Relaxed point defects in BaBiIO5 (Cmc21)

Each is one defect in a periodic cell, named by the atoms that it adds and removes. Nearby atoms may have rearranged, and its site needn't be the most stable one. Unless it was free, the lattice is the bulk crystal's, which may come from another functional.

One O vacancy (Ba8Bi8I8O39, charge +2), loosely relaxed in r2SCAN:
63
Lattice="3.1162 -8.5899 5.6961 3.1162 -8.5899 -5.6961 12.4648 0 0" pbc="T T T"
Bi 9.335 -7.582 -4.424
Ba 6.331 -10.115 -4.28
Ba 12.436 -10.045 -4.34
Bi 2.964 -7.394 -4.266
O 4.392 -8.536 -3.173
O 7.991 -8.567 -2.964
O 10.668 -8.576 -2.966
O 14.152 -8.41 -2.952
I 6.226 -13.084 -1.751
I 12.536 -13.022 -1.794
I 9.354 -4.368 -1.753
I 3.082 -4.4 -1.702
Bi 9.326 -9.59 -1.566
Bi 15.529 -9.571 -1.628
Ba 6.247 -7.089 -1.543
Ba 12.36 -7.084 -1.455
O 6.263 -11.343 -1.27
O 12.55 -11.275 -1.337
O 9.401 -2.615 -1.297
O 3.043 -2.672 -1.169
O 7.58 -13.781 -0.754
O 11.135 -13.651 -0.819
O 13.896 -13.68 -0.779
O 7.959 -5.003 -0.78
O 17.31 -13.714 -0.747
O 4.468 -5.074 -0.742
O 14.188 -5.106 -0.724
O 10.713 -5.005 -0.733
O 4.417 -8.609 -0.167
O 14.215 -8.625 -0.152
O 7.984 -8.565 -0.134
O 10.648 -8.595 -0.112
I 9.301 -12.785 1.071
I 15.616 -12.725 1.069
I 6.263 -4.174 1.091
I 12.494 -4.135 1.132
Ba 12.337 -10.12 1.242
Bi 3.068 -7.615 1.231
Ba 6.272 -10.03 1.3
Bi 9.325 -7.554 1.27
O 9.289 -14.534 1.524
O 15.682 -14.452 1.598
O 6.281 -5.919 1.562
O 12.465 -5.869 1.635
O 10.669 -12.152 2.086
O 7.913 -12.143 2.056
O 14.244 -12.061 2.074
O 4.49 -12.005 2.072
O 4.899 -3.552 2.127
O 1.412 -3.494 2.12
O 7.654 -3.52 2.056
O 11.132 -3.439 2.114
O 14.155 -8.744 2.644
O 7.996 -8.561 2.726
O 10.673 -8.555 2.726
O 4.398 -8.636 2.843
Bi 15.443 -9.84 3.847
Bi 9.345 -9.593 4.11
Ba 6.316 -7.081 4.13
Ba 12.46 -7.179 4.158
O 14.805 -8.676 5.565
O 7.983 -8.612 5.578
O 10.685 -8.608 5.581

One O vacancy (Ba8Bi8I8O39, charge +1, atomic moments summing to 0.6 μB), loosely relaxed in r2SCAN:
63
Lattice="3.1162 -8.5899 5.6961 3.1162 -8.5899 -5.6961 12.4648 0 0" pbc="T T T"
Ba 12.488 -10.029 -4.396
Bi 3.239 -7.59 -4.388
Bi 9.348 -7.571 -4.419
Ba 6.339 -10.108 -4.245
O 10.691 -8.6 -3.011
O 14.32 -8.576 -3.029
O 4.552 -8.623 -2.908
O 8.019 -8.538 -2.92
I 12.494 -13.014 -1.829
I 9.384 -4.398 -1.783
I 6.221 -13.044 -1.735
I 3.094 -4.418 -1.728
Bi 9.358 -9.585 -1.567
Bi 15.592 -9.606 -1.571
Ba 12.463 -7.114 -1.59
Ba 6.253 -7.118 -1.45
O 12.503 -11.269 -1.361
O 9.417 -2.653 -1.305
O 6.246 -11.306 -1.247
O 3.037 -2.69 -1.178
O 13.852 -13.66 -0.807
O 17.288 -13.683 -0.768
O 11.098 -13.638 -0.844
O 4.485 -5.07 -0.756
O 8.01 -5.037 -0.778
O 10.77 -5.048 -0.808
O 7.573 -13.729 -0.728
O 14.213 -5.137 -0.739
O 14.222 -8.573 -0.182
O 10.668 -8.522 -0.171
O 8 -8.642 -0.07
O 4.431 -8.621 -0.023
I 9.312 -12.767 1.092
I 15.563 -12.718 1.061
I 6.269 -4.166 1.08
I 12.507 -4.16 1.09
Ba 12.347 -10.083 1.203
Bi 3.043 -7.599 1.254
Bi 9.323 -7.555 1.268
Ba 6.221 -10.024 1.407
O 9.301 -14.51 1.571
O 15.511 -14.449 1.559
O 6.285 -5.905 1.576
O 12.484 -5.889 1.607
O 14.194 -12.018 2.042
O 7.665 -3.5 2.028
O 4.457 -12.07 2.083
O 7.943 -12.094 2.078
O 10.697 -12.127 2.076
O 1.411 -3.502 2.092
O 4.916 -3.529 2.118
O 11.128 -3.474 2.056
O 14.121 -8.736 2.603
O 10.651 -8.589 2.69
O 7.978 -8.513 2.774
O 4.341 -8.539 2.957
Bi 15.355 -9.761 3.937
Bi 9.32 -9.587 4.116
Ba 12.439 -7.152 4.158
Ba 6.278 -7.077 4.19
O 10.664 -8.59 5.55
O 14.397 -8.602 5.471
O 7.973 -8.612 5.616

One Ba vacancy (Ba7Bi8I8O40, charge -2), loosely relaxed in r2SCAN:
63
Lattice="3.1162 -8.5899 5.6961 3.1162 -8.5899 -5.6961 12.4648 0 0" pbc="T T T"
Ba 12.493 -10.057 -4.503
Bi 3.177 -7.603 -4.36
Bi 9.313 -7.629 -4.38
Ba 6.221 -10.047 -4.151
O 10.678 -8.703 -3.087
O 14.286 -8.706 -3.082
O 4.467 -8.474 -2.753
O 8.028 -8.49 -2.762
I 12.425 -13.01 -1.896
I 6.265 -13.071 -1.8
I 9.309 -4.496 -1.848
Ba 12.481 -7.147 -1.75
I 3.158 -4.456 -1.675
O 6.156 -11.3 -1.532
O 12.546 -11.246 -1.528
Bi 9.4 -9.597 -1.485
Bi 15.57 -9.595 -1.474
O 9.392 -2.776 -1.321
Ba 6.25 -7.387 -1.036
O 3.108 -2.814 -0.952
O 13.832 -13.651 -0.943
O 10.71 -5.189 -0.911
O 17.327 -13.696 -0.824
O 11.062 -13.472 -0.792
O 14.24 -5.237 -0.767
O 7.952 -5.125 -0.813
O 7.62 -13.539 -0.687
O 4.504 -5.209 -0.7
O 10.864 -8.556 -0.279
O 14.097 -8.554 -0.277
O 8.235 -8.655 0.13
O 4.254 -8.638 0.145
O 1.387 -0.109 0.068
O 4.859 -0.14 0.062
I 12.466 -4.235 0.929
I 6.23 -4.138 0.996
I 15.599 -12.843 1.053
I 9.292 -12.703 1.214
Ba 12.479 -10.143 1.161
Bi 9.6 -7.46 1.234
Bi 2.88 -7.442 1.239
O 15.46 -14.633 1.306
O 12.422 -5.97 1.438
O 9.386 -14.485 1.503
O 6.306 -5.859 1.513
O 14.121 -12.26 1.945
O 11.047 -3.586 1.86
O 7.625 -3.452 1.939
O 1.338 -3.613 1.983
O 10.766 -12.119 2.114
O 4.881 -3.54 2.052
O 16.848 -12.426 2.276
O 8.036 -12.189 2.395
O 10.809 -8.686 2.556
O 14.134 -8.679 2.561
O 4.115 -7.777 3.086
O 8.372 -7.812 3.07
Bi 9.297 -9.432 4.042
Bi 15.65 -9.402 4.044
Ba 12.458 -7.15 4.086
Ba 6.259 -7.059 4.333
O 10.659 -8.556 5.47
O 14.296 -8.525 5.472

One Bi vacancy (Ba8Bi7I8O40, charge -3), loosely relaxed in r2SCAN:
63
Lattice="3.1162 -8.5899 5.6961 3.1162 -8.5899 -5.6961 12.4648 0 0" pbc="T T T"
Bi 9.345 -7.579 -4.39
Ba 6.101 -10.012 -4.309
Ba 12.589 -9.983 -4.308
O 8.013 -8.539 -2.924
O 10.676 -8.526 -2.92
O 4.607 -8.749 -2.745
O 14.071 -8.746 -2.731
I 3.148 -4.454 -1.896
I 9.307 -4.443 -1.855
I 6.272 -12.986 -1.768
I 12.432 -13.048 -1.77
Bi 15.575 -9.58 -1.568
Bi 9.347 -9.564 -1.547
Ba 6.134 -7.193 -1.521
Ba 12.563 -7.151 -1.529
O 3.19 -2.703 -1.485
O 9.26 -2.71 -1.382
O 6.328 -11.264 -1.243
O 12.387 -11.339 -1.21
O 10.699 -5.059 -0.862
O 4.52 -5.048 -0.862
O 14.221 -5.008 -0.869
O 11.07 -13.748 -0.793
O 13.815 -13.709 -0.798
O 7.651 -13.649 -0.796
O 17.34 -13.598 -0.785
O 7.946 -5.106 -0.849
O 8.01 -8.602 -0.07
O 10.681 -8.588 -0.075
O 4.458 -8.532 -0.01
O 14.255 -8.496 -0.017
I 9.389 -12.714 1.01
I 15.54 -12.739 1.006
I 6.254 -4.163 1.047
I 12.442 -4.198 1.035
Bi 9.345 -7.57 1.317
Bi 3.134 -7.484 1.329
Ba 6.153 -9.975 1.392
Ba 12.55 -9.91 1.388
O 15.48 -14.463 1.521
O 6.27 -5.895 1.54
O 12.422 -5.949 1.458
O 9.454 -14.424 1.565
O 4.465 -12.118 1.996
O 7.996 -12.074 1.985
O 14.157 -12.073 1.98
O 10.741 -11.994 1.99
O 1.36 -3.606 2.046
O 11.057 -3.605 2.049
O 4.867 -3.521 2.028
O 7.621 -3.506 2.047
O 4.456 -8.475 2.728
O 14.257 -8.434 2.738
O 8.013 -8.549 2.775
O 10.695 -8.516 2.787
Bi 9.361 -9.554 4.17
Bi 15.574 -9.6 4.217
Ba 6.111 -7.231 4.305
Ba 12.598 -7.18 4.316
O 14.067 -8.863 5.448
O 4.623 -8.888 5.454
O 8.017 -8.619 5.632
O 10.686 -8.594 5.631

One Bi vacancy (Ba8Bi7I8O40, charge -2, atomic moments summing to 0.8 μB), loosely relaxed in r2SCAN:
63
Lattice="3.1162 -8.5899 5.6961 3.1162 -8.5899 -5.6961 12.4648 0 0" pbc="T T T"
Bi 9.342 -7.58 -4.385
Ba 6.166 -10.06 -4.293
Ba 12.525 -10.03 -4.29
O 8.018 -8.566 -2.931
O 10.675 -8.543 -2.925
O 4.614 -8.749 -2.8
O 14.063 -8.733 -2.782
I 3.145 -4.453 -1.88
I 12.439 -13.048 -1.765
I 9.31 -4.429 -1.849
I 6.264 -13.011 -1.746
Bi 15.574 -9.56 -1.615
Bi 9.35 -9.573 -1.541
Ba 6.169 -7.189 -1.545
Ba 12.525 -7.137 -1.544
O 3.19 -2.705 -1.457
O 9.264 -2.694 -1.371
O 6.323 -11.283 -1.241
O 12.39 -11.331 -1.224
O 4.51 -5.072 -0.852
O 10.704 -5.038 -0.853
O 14.217 -5.017 -0.856
O 7.643 -13.684 -0.778
O 11.078 -13.746 -0.786
O 13.825 -13.689 -0.781
O 17.33 -13.617 -0.76
O 7.95 -5.098 -0.845
O 8.012 -8.597 -0.079
O 10.68 -8.576 -0.082
O 4.454 -8.538 -0.031
O 14.258 -8.498 -0.038
I 9.387 -12.714 1.017
I 15.544 -12.71 1.032
I 6.246 -4.194 1.056
I 12.448 -4.201 1.057
Bi 9.341 -7.557 1.306
Bi 3.135 -7.464 1.281
Ba 6.201 -9.983 1.371
Ba 12.503 -9.915 1.368
O 15.483 -14.436 1.535
O 12.432 -5.954 1.472
O 6.259 -5.932 1.536
O 9.457 -14.428 1.564
O 4.461 -12.077 2.029
O 7.992 -12.081 1.995
O 10.741 -11.991 1.993
O 14.172 -12.024 2.01
O 4.86 -3.562 2.046
O 1.368 -3.607 2.067
O 11.066 -3.598 2.067
O 7.613 -3.543 2.059
O 4.448 -8.473 2.724
O 14.261 -8.426 2.732
O 8.017 -8.543 2.774
O 10.69 -8.503 2.784
Bi 9.365 -9.571 4.158
Bi 15.571 -9.491 4.177
Ba 6.174 -7.207 4.293
Ba 12.532 -7.152 4.301
O 4.619 -8.914 5.459
O 14.068 -8.879 5.456
O 8.021 -8.628 5.627
O 10.684 -8.597 5.627

One I vacancy (Ba8Bi8I7O40, charge -5), loosely relaxed in r2SCAN:
63
Lattice="3.1162 -8.5899 5.6961 3.1162 -8.5899 -5.6961 12.4648 0 0" pbc="T T T"
Bi 9.322 -7.535 -4.468
Ba 12.339 -10.19 -4.433
Bi 2.982 -7.582 -4.408
Ba 6.191 -9.959 -4.341
O 14.145 -8.725 -3.063
O 10.65 -8.617 -3.062
O 7.995 -8.52 -2.96
O 4.381 -8.486 -2.914
O 11.25 -11.976 -2.718
O 7.371 -11.78 -2.71
I 3.025 -4.422 -1.991
I 9.489 -4.44 -2.04
I 12.523 -12.91 -1.682
I 6.191 -12.811 -1.674
Bi 9.325 -9.681 -1.664
Ba 12.498 -7.23 -1.611
Bi 15.524 -9.638 -1.543
O 3.08 -2.704 -1.408
O 9.462 -2.73 -1.43
Ba 6.22 -7.023 -1.267
O 8.131 -5.125 -1.042
O 10.834 -5.123 -1.014
O 14.072 -5.052 -1.041
O 13.008 -11.326 -0.916
O 4.318 -5.149 -0.947
O 5.661 -11.293 -0.832
O 11.22 -13.667 -0.589
O 7.523 -13.551 -0.619
O 13.971 -13.774 -0.541
O 17.18 -13.758 -0.518
O 10.724 -8.687 -0.19
O 14.289 -8.517 -0.228
O 4.49 -8.754 -0.119
O 8.056 -8.728 -0.105
I 12.45 -4.146 0.842
I 15.629 -12.84 0.906
I 9.441 -12.667 0.994
Bi 9.404 -7.633 1.192
Ba 12.684 -9.957 1.331
Bi 3.632 -7.435 1.31
Ba 6.221 -10.009 1.426
O 5.689 -6.782 1.429
O 12.423 -5.859 1.423
O 15.583 -14.517 1.618
O 9.435 -14.369 1.59
O 1.355 -3.46 1.811
O 11.077 -3.474 1.812
O 4.525 -12.162 2.015
O 14.274 -12.129 2.05
O 8.106 -11.959 2.017
O 10.818 -11.958 1.952
O 10.714 -8.601 2.666
O 8.066 -8.472 2.761
O 14.271 -8.542 2.824
O 4.468 -8.724 2.859
Ba 6.178 -6.949 3.994
Bi 9.34 -9.581 4.082
Bi 15.48 -9.635 4.151
Ba 12.493 -7.08 4.169
O 10.654 -8.595 5.521
O 7.982 -8.594 5.556
O 14.129 -8.641 5.612
O 4.354 -8.538 5.591

One interstitial O atom (Ba8Bi8I8O41, charge -2), loosely relaxed in r2SCAN:
65
Lattice="3.1162 -8.5899 5.6961 3.1162 -8.5899 -5.6961 12.4648 0 0" pbc="T T T"
Bi 3.065 -7.637 -4.476
Bi 9.345 -7.597 -4.492
Ba 6.26 -10.085 -4.383
Ba 12.383 -10.122 -4.381
O 8.034 -11.846 -3.22
O 10.592 -11.851 -3.144
O 4.44 -8.576 -3.007
O 10.647 -8.58 -3.014
O 14.216 -8.641 -3.013
O 7.97 -8.511 -3.013
I 3.058 -4.446 -1.893
I 9.345 -4.449 -1.907
I 6.308 -12.97 -1.826
I 12.354 -12.977 -1.81
Bi 9.285 -9.612 -1.635
Bi 15.585 -9.599 -1.588
Ba 12.427 -7.223 -1.55
Ba 6.212 -7.093 -1.569
O 9.397 -2.723 -1.37
O 3.027 -2.725 -1.341
O 6.088 -11.265 -1.244
O 12.581 -11.276 -1.223
O 14.122 -5.13 -0.951
O 13.765 -13.759 -0.904
O 17.371 -13.759 -0.919
O 4.405 -5.128 -0.912
O 7.977 -5.094 -0.931
O 10.726 -5.141 -0.943
O 7.611 -13.578 -0.702
O 11.061 -13.595 -0.676
O 10.654 -8.666 -0.152
O 4.458 -8.567 -0.154
O 7.938 -8.562 -0.15
O 14.245 -8.623 -0.161
I 15.559 -12.822 0.875
I 12.442 -4.193 0.931
I 9.332 -12.708 1.017
Ba 6.207 -10.055 1.273
Ba 12.457 -10.043 1.282
Bi 3.131 -7.566 1.276
Bi 9.303 -7.606 1.262
O 15.559 -14.544 1.426
O 9.341 -14.447 1.501
O 12.461 -5.923 1.452
I 6.222 -4.446 1.688
O 4.457 -12.134 1.863
O 14.195 -12.138 1.863
O 1.348 -3.504 1.899
O 11.057 -3.542 1.903
O 7.954 -12.088 2.036
O 10.69 -12.058 2.045
O 4.957 -5.776 2.14
O 7.49 -5.775 2.138
O 4.417 -8.675 2.695
O 8.021 -8.697 2.701
O 10.69 -8.631 2.726
O 14.215 -8.611 2.718
Bi 9.375 -9.682 4.094
Bi 15.528 -9.664 4.08
Ba 6.218 -7.169 4.147
Ba 12.444 -7.152 4.127
O 4.399 -8.681 5.548
O 8.025 -8.667 5.541
O 10.699 -8.647 5.548
O 14.187 -8.677 5.553

One interstitial Ba atom (Ba9Bi8I8O40, charge +2), loosely relaxed in r2SCAN:
65
Lattice="3.1162 -8.5899 5.6961 3.1162 -8.5899 -5.6961 12.4648 0 0" pbc="T T T"
Ba 6.341 -9.759 -4.368
Bi 9.493 -7.538 -4.38
Bi 3.146 -7.634 -4.316
Ba 12.523 -10.1 -4.193
O 4.517 -8.602 -2.919
O 10.762 -8.581 -2.879
O 8.091 -8.429 -2.932
O 14.329 -8.678 -2.841
I 3.072 -4.361 -2.47
I 12.518 -13.199 -1.685
O 3.065 -2.738 -1.668
I 6.175 -12.84 -1.622
Bi 15.695 -9.746 -1.553
I 9.422 -4.591 -1.632
Bi 9.351 -9.557 -1.535
Ba 6.236 -7.11 -1.505
O 4.483 -5.047 -1.503
Ba 12.562 -7.299 -1.414
O 14.257 -5.124 -1.381
O 12.609 -11.462 -1.228
O 6.118 -11.107 -1.155
O 9.45 -2.871 -1.113
O 7.615 -13.508 -0.769
O 13.849 -13.922 -0.676
O 11.102 -13.739 -0.689
O 17.284 -13.622 -0.73
O 10.812 -5.271 -0.668
O 8.088 -5.226 -0.545
O 4.396 -8.6 -0.088
O 8.051 -8.526 -0.097
O 14.201 -9.078 -0.003
O 10.715 -8.716 -0.026
O 7.609 -0.161 -0.012
O 11.193 -0.151 0.023
Ba 3.274 -4.895 0.748
I 12.397 -4.102 0.902
I 6.536 -3.974 0.858
I 9.408 -12.79 1.085
I 15.445 -12.818 1.082
O 5.956 -5.663 1.207
Bi 9.423 -7.553 1.289
O 12.931 -5.797 1.294
Ba 6.274 -9.888 1.358
Bi 2.918 -8.044 1.431
O 9.148 -14.528 1.482
Ba 12.33 -10.278 1.452
O 15.692 -14.542 1.553
O 5.083 -3.157 1.641
O 1.37 -3.272 1.705
O 4.344 -11.952 1.944
O 7.99 -11.95 1.878
O 7.753 -3.681 2.147
O 11.129 -3.741 2.126
O 14.084 -12.353 2.193
O 10.688 -12.348 2.295
O 4.402 -8.718 2.838
O 10.708 -8.553 2.812
O 8.014 -8.413 2.751
O 14.167 -9.008 2.912
Bi 9.298 -9.517 4.152
Ba 6.198 -7.065 4.176
Bi 15.667 -9.767 4.324
Ba 12.531 -7.317 4.31
O 4.498 -8.537 5.608
O 8.059 -8.4 5.565

One interstitial Ba atom (Ba9Bi8I8O40, charge +1, atomic moments summing to 0.8 μB), loosely relaxed in r2SCAN:
65
Lattice="3.1162 -8.5899 5.6961 3.1162 -8.5899 -5.6961 12.4648 0 0" pbc="T T T"
Ba 6.34 -9.733 -4.67
Bi 9.472 -7.501 -4.476
Ba 12.488 -10.055 -4.379
Bi 3.126 -7.698 -4.446
O 12.116 -5.918 -3.846
O 4.504 -8.67 -3.088
O 8.07 -8.506 -3.074
O 14.304 -8.669 -2.969
O 10.742 -8.569 -2.988
I 3.137 -4.416 -1.865
I 12.519 -13.076 -1.84
Bi 15.665 -9.849 -1.737
Bi 9.353 -9.639 -1.712
I 9.417 -4.609 -1.687
Ba 6.233 -7.197 -1.605
Ba 12.529 -7.296 -1.482
O 3.126 -2.653 -1.48
O 12.559 -11.341 -1.351
O 5.983 -11.727 -1.22
O 9.307 -2.919 -1.078
O 11.073 -13.652 -0.912
O 13.796 -13.798 -0.775
O 7.958 -13.519 -0.828
O 14.296 -5.06 -0.763
O 4.514 -4.995 -0.819
O 8.048 -5.351 -0.695
O 10.769 -5.297 -0.663
O 16.715 -13.657 -0.352
O 4.504 -8.829 -0.282
I 6.149 -13.245 -0.157
O 14.28 -9.017 -0.179
O 10.692 -8.763 -0.159
O 8.003 -8.678 -0.237
I 6.455 -4.047 0.761
I 12.456 -4.074 0.871
I 9.509 -12.839 1.055
Bi 3.107 -7.891 1.076
Bi 9.359 -7.654 1.145
I 15.356 -12.811 1.252
Ba 6.286 -10.085 1.291
Ba 12.424 -10.189 1.351
O 9.464 -14.582 1.515
O 5.957 -5.643 1.482
O 5.13 -3.029 1.524
O 12.896 -5.665 1.632
O 1.355 -3.077 1.571
O 7.771 -3.593 1.906
O 8.045 -12.215 1.966
O 11.152 -3.522 1.994
O 16.865 -12.194 2.096
O 10.807 -12.257 2.21
Ba 3.292 -4.703 2.268
O 14.133 -12.086 2.463
O 4.479 -8.656 2.586
O 8.022 -8.608 2.599
O 14.257 -8.663 2.678
O 10.708 -8.578 2.674
Ba 6.284 -7.06 3.964
Bi 15.63 -9.632 4.057
Bi 9.367 -9.541 4.072
Ba 12.479 -7.195 4.117
O 4.463 -8.445 5.385
O 8.107 -8.353 5.392
O 14.272 -8.681 5.542
O 10.749 -8.632 5.555

One interstitial Bi atom (Ba8Bi9I8O40, charge +3), loosely relaxed in r2SCAN:
65
Lattice="3.1162 -8.5899 5.6961 3.1162 -8.5899 -5.6961 12.4648 0 0" pbc="T T T"
Ba 6.147 -10.03 -4.507
Bi 9.449 -7.626 -4.521
Bi 3.025 -7.54 -4.494
Ba 12.553 -10.074 -4.379
O 7.938 -11.741 -3.551
O 10.673 -11.702 -3.43
O 8.003 -8.556 -3.134
O 4.458 -8.486 -3.109
O 10.676 -8.607 -2.981
O 14.281 -8.584 -2.995
Ba 6.283 -6.96 -2.069
I 6.17 -12.962 -1.788
I 12.505 -12.925 -1.733
Bi 9.274 -9.575 -1.675
Bi 15.682 -9.596 -1.679
Ba 12.473 -7.233 -1.572
I 3.201 -4.651 -1.588
I 9.277 -4.542 -1.616
O 5.923 -11.232 -1.319
O 3.014 -2.876 -1.299
O 12.819 -11.225 -1.233
O 9.493 -2.807 -1.198
O 17.3 -13.766 -0.858
O 13.803 -13.834 -0.839
O 7.537 -13.362 -0.654
O 10.633 -5.326 -0.685
O 11.109 -13.337 -0.64
O 14.334 -5.357 -0.585
O 4.619 -5.096 -0.539
O 7.882 -5.026 -0.532
O 14.333 -8.684 -0.163
O 4.6 -8.507 -0.2
O 7.986 -8.343 -0.236
O 7.525 -0.277 -0.163
O 10.709 -8.738 -0.142
I 15.409 -13.065 1.056
I 9.41 -12.534 1.091
Bi 6.32 -7.562 1.147
I 12.451 -4.304 1.07
Bi 3.042 -7.531 1.159
Bi 9.603 -7.494 1.158
O 9.422 -14.327 1.321
I 6.242 -3.857 1.295
O 15.376 -14.847 1.352
Ba 5.955 -10.799 1.364
Ba 12.55 -10.126 1.356
O 12.459 -6.042 1.585
O 1.368 -3.598 2.022
O 14.036 -12.448 2.061
O 11.08 -3.642 2.058
O 16.781 -12.627 2.189
O 8.025 -12.141 2.21
O 10.741 -12.031 2.202
O 6.231 -5.445 2.182
O 4.76 -8.461 2.5
O 7.83 -8.34 2.496
O 10.611 -8.597 2.713
O 14.408 -8.568 2.706
Bi 9.233 -9.596 4.041
Bi 15.709 -9.557 4.095
Ba 12.46 -7.257 4.163
Ba 6.261 -6.858 4.504
O 14.302 -8.743 5.52
O 7.988 -8.544 5.452
O 4.458 -8.441 5.464

O in place of one Ba atom (Ba7Bi8I8O41, charge +2), loosely relaxed in r2SCAN:
64
Lattice="3.1162 -8.5899 5.6961 3.1162 -8.5899 -5.6961 12.4648 0 0" pbc="T T T"
Bi 3.07 -7.595 -4.447
Bi 9.324 -7.6 -4.434
Ba 6.16 -10.103 -4.246
O 14.224 -8.851 -3.169
O 10.733 -8.784 -3.209
O 8.1 -8.56 -2.782
O 4.411 -8.535 -2.746
I 9.394 -4.519 -1.903
I 12.319 -12.899 -1.84
Bi 9.521 -9.846 -1.845
Bi 15.504 -9.829 -1.813
I 6.192 -13.013 -1.717
Ba 12.48 -7.271 -1.705
I 3.088 -4.49 -1.657
O 6.085 -11.231 -1.495
O 12.425 -11.109 -1.507
Ba 6.253 -7.065 -1.511
O 9.503 -2.793 -1.396
O 10.751 -5.286 -0.945
O 8.021 -5.1 -0.855
O 3.043 -2.864 -0.918
O 13.682 -13.515 -0.82
O 10.902 -13.354 -0.805
O 14.145 -5.309 -0.808
O 17.276 -13.641 -0.712
O 7.558 -13.52 -0.631
O 4.381 -5.306 -0.636
O 10.492 -8.669 -0.327
O 14.687 -8.657 -0.211
O 1.283 -0.067 -0.029
O 4.844 -0.097 0.011
O 7.809 -8.842 0.247
O 5.601 -9.113 0.51
I 12.414 -4.273 0.885
O 6.762 -9.369 0.985
I 6.15 -4.148 0.995
Ba 9.361 -1.567 1.014
I 15.63 -12.763 1.191
Ba 12.501 -10.133 1.209
I 9.288 -12.66 1.317
Bi 9.546 -7.473 1.252
Bi 2.694 -7.25 1.355
O 12.403 -6.039 1.369
O 15.458 -14.546 1.523
O 6.337 -5.865 1.503
O 9.401 -14.45 1.628
O 10.99 -3.673 1.846
O 4.777 -3.583 2.037
O 13.719 -3.645 1.978
O 7.467 -3.329 1.968
O 10.835 -12.07 2.077
O 14.175 -12.101 2.068
O 16.906 -12.279 2.354
O 10.772 -8.595 2.52
O 8.17 -12.14 2.634
O 13.958 -8.434 2.602
O 4.104 -7.887 2.844
O 8.308 -7.818 3.003
Bi 9.247 -9.404 4.04
Bi 15.522 -9.366 3.998
Ba 12.35 -6.95 4.165
Ba 6.169 -6.984 4.258
O 10.618 -8.517 5.421
O 14.205 -8.412 5.422

O in place of one Ba atom (Ba7Bi8I8O41, charge -2), loosely relaxed in r2SCAN:
64
Lattice="3.1162 -8.5899 5.6961 3.1162 -8.5899 -5.6961 12.4648 0 0" pbc="T T T"
Ba 12.511 -10.109 -4.561
Bi 3.177 -7.612 -4.429
Bi 9.375 -7.632 -4.415
Ba 6.252 -10.054 -4.157
O 10.706 -8.763 -3.165
O 14.306 -8.749 -3.157
O 4.475 -8.48 -2.776
O 8.078 -8.439 -2.735
I 12.473 -13.04 -1.907
Ba 12.505 -7.152 -1.851
I 9.289 -4.541 -1.881
I 6.285 -13.066 -1.827
I 3.184 -4.512 -1.65
O 12.64 -11.261 -1.602
Bi 15.564 -9.629 -1.556
O 6.134 -11.301 -1.524
Bi 9.438 -9.605 -1.514
O 9.437 -2.822 -1.36
O 13.942 -13.656 -1.036
Ba 6.284 -7.433 -0.958
O 10.719 -5.249 -1.002
O 17.356 -13.747 -0.873
O 3.049 -2.884 -0.915
O 7.975 -5.136 -0.768
O 7.636 -13.514 -0.702
O 11.167 -13.399 -0.701
O 14.33 -5.377 -0.712
O 4.582 -5.215 -0.717
O 14.064 -8.582 -0.368
O 10.91 -8.536 -0.38
O 4.203 -8.627 0.072
O 1.394 -0.156 0.056
O 4.892 -0.161 0.067
O 8.313 -8.707 0.197
I 12.504 -4.289 0.872
I 15.552 -12.97 1.013
I 6.253 -4.126 1.009
O 15.38 -14.773 1.137
Ba 12.493 -10.198 1.068
Bi 2.783 -7.486 1.121
I 9.249 -12.653 1.249
Bi 9.693 -7.431 1.178
O 12.458 -6.017 1.412
O 9.35 -14.431 1.541
O 6.312 -5.842 1.545
O 14.026 -12.4 1.818
O 11.062 -3.642 1.762
O 1.345 -3.632 1.94
O 7.643 -3.455 1.97
O 4.907 -3.506 2.06
O 10.686 -12.046 2.195
O 16.675 -12.769 2.412
O 7.945 -12.139 2.381
O 14.292 -8.859 2.486
O 10.862 -8.719 2.451
O 4.996 -8.768 2.927
O 4.071 -7.576 3.148
O 8.567 -7.558 3.161
Bi 9.301 -9.359 3.966
Ba 12.503 -7.215 4.026
Bi 15.722 -9.558 4.075
Ba 6.321 -6.996 4.38
O 10.692 -8.598 5.402
O 14.311 -8.542 5.427

O in place of one Ba atom (Ba7Bi8I8O41, charge +1, atomic moments summing to 0.8 μB), loosely relaxed in r2SCAN:
64
Lattice="3.1162 -8.5899 5.6961 3.1162 -8.5899 -5.6961 12.4648 0 0" pbc="T T T"
Bi 3.077 -7.595 -4.442
Bi 9.317 -7.605 -4.43
Ba 6.194 -10.084 -4.232
O 14.23 -8.862 -3.171
O 10.715 -8.789 -3.189
O 8.086 -8.536 -2.761
O 4.41 -8.534 -2.732
I 9.394 -4.493 -1.924
I 12.325 -12.913 -1.844
Bi 9.491 -9.805 -1.776
Bi 15.505 -9.832 -1.804
I 6.19 -13.047 -1.739
Ba 12.464 -7.276 -1.711
I 3.088 -4.499 -1.669
O 6.094 -11.267 -1.518
O 12.442 -11.126 -1.514
Ba 6.283 -7.113 -1.432
O 9.487 -2.765 -1.417
O 10.783 -5.227 -0.985
O 8.038 -5.09 -0.863
O 3.045 -2.88 -0.911
O 13.695 -13.525 -0.829
O 10.911 -13.362 -0.804
O 14.146 -5.311 -0.807
O 17.261 -13.656 -0.739
O 4.381 -5.317 -0.655
O 7.545 -13.553 -0.64
O 10.54 -8.614 -0.333
O 14.686 -8.651 -0.21
O 1.275 -0.097 -0.006
O 4.828 -0.091 0.038
O 7.92 -8.814 0.251
O 5.661 -9.098 0.498
I 12.43 -4.258 0.879
O 6.82 -9.368 1.023
I 6.159 -4.158 0.979
Ba 9.323 -1.556 1.027
I 15.621 -12.748 1.166
Ba 12.44 -10.107 1.201
I 9.268 -12.7 1.305
Bi 9.52 -7.428 1.269
Bi 2.689 -7.244 1.369
O 12.439 -6.018 1.368
O 15.453 -14.527 1.519
O 6.322 -5.882 1.472
O 9.399 -14.485 1.618
O 10.993 -3.667 1.827
O 14.16 -12.078 2.028
O 4.79 -3.602 2.033
O 13.723 -3.609 1.975
O 7.496 -3.383 1.95
O 10.796 -12.079 2.082
O 16.882 -12.257 2.342
O 10.757 -8.593 2.522
O 8.117 -12.198 2.596
O 13.951 -8.448 2.591
O 4.075 -7.858 2.893
O 8.315 -7.773 3.055
Bi 9.235 -9.41 4.032
Bi 15.509 -9.364 4.004
Ba 12.316 -6.983 4.146
Ba 6.179 -7.013 4.277
O 10.613 -8.521 5.429
O 14.197 -8.413 5.429
